Relaxed surfaces of KNaBi2Ti2O8 (P21)

Miller indices refer to the conventional cell with roughly a = 13.3 Å, b = 5.4 Å, c = 5.4 Å, beta = 89.0°. A slab's termination, or an adsorbate's site, needn't be the most stable one. Unless it was free, the lattice is the bulk crystal's, which may come from another functional.

A (100) slab (4 Bi, 2 K, 2 Na, 16 O and 4 Ti atoms), relaxed in r2SCAN+rVV10:
28
Lattice="5.3998 0 0 0 5.3782 0 0 0 26.4524" pbc="T T F"
K 0.051 0.057 7.547
O 0.117 2.778 7.928
O 2.754 5.212 7.924
Na 2.697 2.755 8.079
Ti 0.052 2.725 9.648
Ti 2.752 5.338 9.642
O 3.778 1.595 9.908
O 1.101 1.106 9.951
O 1.513 3.874 10.154
O 4.205 4.182 10.151
Bi 0.353 0.101 11.774
Bi 3.046 2.567 11.788
O 2.504 0.421 12.192
O 5.19 2.244 12.176
O 3.316 3.11 14.261
O 0.63 4.934 14.277
Bi 0.068 2.79 14.678
Bi 2.774 5.256 14.664
O 4.308 1.185 16.299
O 1.615 1.493 16.301
O 4.719 3.795 16.502
O 2.042 4.284 16.544
Ti 0.369 0.036 16.804
Ti 3.068 2.648 16.811
Na 3.123 0.066 18.373
O 0.304 0.089 18.524
O 3.066 2.523 18.529
K 0.37 2.746 18.906

A (100) slab (8 Bi, 4 K, 4 Na, 32 O and 8 Ti atoms), relaxed in r2SCAN+rVV10 with the first 30 atoms held:
56
Lattice="5.3998 0 0 0 5.3782 0 0 0 39.7039" pbc="T T F"
O 2.533 0.415 12.287
O 3.287 3.104 14.165
O 0.601 4.967 14.274
Bi 0.028 2.801 14.658
Bi 2.763 5.237 14.683
O 4.313 1.269 16.276
O 1.613 1.468 16.32
O 4.591 3.865 16.427
O 1.939 4.219 16.55
Ti 0.317 0.042 16.764
Ti 3.023 2.638 16.849
O 0.235 0.082 18.481
O 3.049 2.524 18.586
K 0.347 2.746 18.672
Na 3.018 5.375 18.672
K 0.284 0.057 21.032
Na 3.013 2.686 21.032
O 2.982 5.213 21.118
O 0.396 2.771 21.223
Ti 0.314 2.731 22.94
Ti 3.007 5.327 22.855
O 4.091 1.53 23.154
O 1.44 1.176 23.277
O 1.718 3.958 23.428
O 4.417 4.157 23.383
Bi 0.603 0.111 25.046
Bi 3.268 2.548 25.021
O 0.03 2.278 25.43
O 2.743 0.415 25.539
O 3.498 3.104 27.417
K 0.097 0.047 7.556
O 0.166 2.762 7.934
O 2.795 5.21 7.912
Na 2.747 2.733 8.092
Ti 2.801 5.326 9.63
Ti 0.096 2.723 9.655
O 3.864 1.547 9.922
O 1.195 1.138 9.993
O 4.229 4.152 10.145
O 1.535 3.902 10.151
Bi 0.392 0.107 11.789
Bi 3.067 2.552 11.792
O 5.22 2.248 12.203
O 0.81 4.937 27.501
Bi 0.239 2.796 27.915
Bi 2.963 5.241 27.912
O 4.496 1.213 29.553
O 1.802 1.463 29.558
O 4.836 3.827 29.711
O 2.167 4.236 29.782
Ti 0.535 0.034 30.049
Ti 3.229 2.637 30.074
Na 3.284 0.044 31.612
O 0.465 0.073 31.77
O 3.235 2.521 31.792
K 0.534 2.736 32.148
